Relaxed structures from a DFT study of the aqueous cleavage of the Ga-As bond of Ga(OH)2(H2O)-AsH2 (a cluster model of GaAs) by OH⁻; 3 further explicit waters, hydrolysis

They can include metastable forms and fragments. Learned potentials proposed many of the starting structures.

The reactants' complex (1 As, 1 Ga, 13 H and 7 O atoms, charge -1, singlet), relaxed in B3LYP-D4 in a continuum of water:
22
pbc="F F F"
O -1.641 -0.845 -0.998
Ga 0.241 -1.039 -1.083
O 0.766 0.551 -1.958
O 1.834 1.817 1.137
As 0.983 -3.122 -2.132
O -2.28 1.223 0.612
O -0.78 0.016 2.661
O 0.887 -0.739 0.684
O -0.224 2.687 -0.617
H -2.07 -1.666 -0.716
H 0.533 0.52 -2.897
H 1.16 2.284 0.597
H 1.589 0.87 1.001
H 2.362 -3.066 -1.478
H 0.407 -3.987 -1.012
H -1.837 0.923 1.436
H -0.268 0.641 3.195
H -0.146 -0.296 1.958
H 1.479 -1.456 0.956
H -2.118 0.458 -0.006
H -0.993 2.279 -0.154
H 0.117 1.946 -1.185

The products' complex (1 As, 1 Ga, 13 H and 7 O atoms, charge -1, singlet), relaxed in B3LYP-D4 in a continuum of water:
22
pbc="F F F"
O -0.615 1.071 0.721
Ga -0.843 -0.072 -0.744
O -1.697 -1.554 -0.005
O -1.938 0.671 -2.054
As 1.097 3.215 -2.17
O 0.724 -0.296 2.651
O -0.968 -2.503 2.382
O 0.798 -0.634 -1.454
O 2.47 -1.241 0.639
H -0.167 1.882 0.437
H -1.847 -2.253 -0.658
H -1.495 1.439 -2.446
H 0.15 -1.094 2.696
H 0.735 2.058 -3.096
H -0.298 3.267 -1.557
H 0.257 0.276 1.987
H -1.758 -2.478 2.941
H -1.272 -2.177 1.488
H 1.627 2.287 -1.083
H 1.205 0.099 -1.941
H 1.896 -1.031 -0.14
H 1.938 -0.928 1.404

An intermediate (1 As, 1 Ga, 13 H and 7 O atoms, charge -1, singlet), relaxed in B3LYP-D4 in a continuum of water:
22
pbc="F F F"
O -0.871 0.898 1.242
Ga -0.927 -0.909 0.826
O -0.734 -2.078 2.232
O -2.469 -1.163 -0.164
As 3.195 -0.757 1.358
O 1.14 2.127 -0.082
O -2.329 0.482 -2.31
O 0.546 -1.268 -0.397
O 0.423 0.575 -2.269
H -0.742 1.034 2.193
H 0.172 -2.044 2.577
H -2.577 -2.083 -0.45
H -2.44 -0.119 -1.524
H 2.38 -0.093 2.476
H 3.581 0.606 0.763
H 1.917 1.602 0.185
H 0.398 1.716 0.439
H -2.772 1.307 -2.061
H 1.448 -1.117 0.102
H 0.54 -0.622 -1.178
H -0.562 0.64 -2.338
H 0.682 1.269 -1.617

An intermediate (1 As, 1 Ga, 13 H and 7 O atoms, charge -1, singlet), relaxed in B3LYP-D4 in a continuum of water:
22
pbc="F F F"
O -1.562 -0.307 0.95
Ga -0.359 0.877 1.691
O -0.447 0.692 3.527
O -0.156 2.317 -1.645
As 1.922 0.105 0.893
O 0.21 -2.097 -1.987
O -0.302 -2.749 0.697
O -0.485 2.637 1.142
O -1.28 -0.008 -1.688
H -1.543 -0.193 -0.049
H 0.136 1.323 3.974
H 0.782 2.161 -1.829
H -0.597 1.391 -1.699
H 3.032 1.114 0.968
H 2.541 -1.071 1.592
H -0.207 -2.682 -2.636
H -0.775 -1.901 0.891
H -0.066 -2.645 -0.252
H -0.362 2.648 0.166
H 2.003 -0.32 -0.543
H -0.405 -1.277 -1.925
H -2.077 -0.015 -2.236
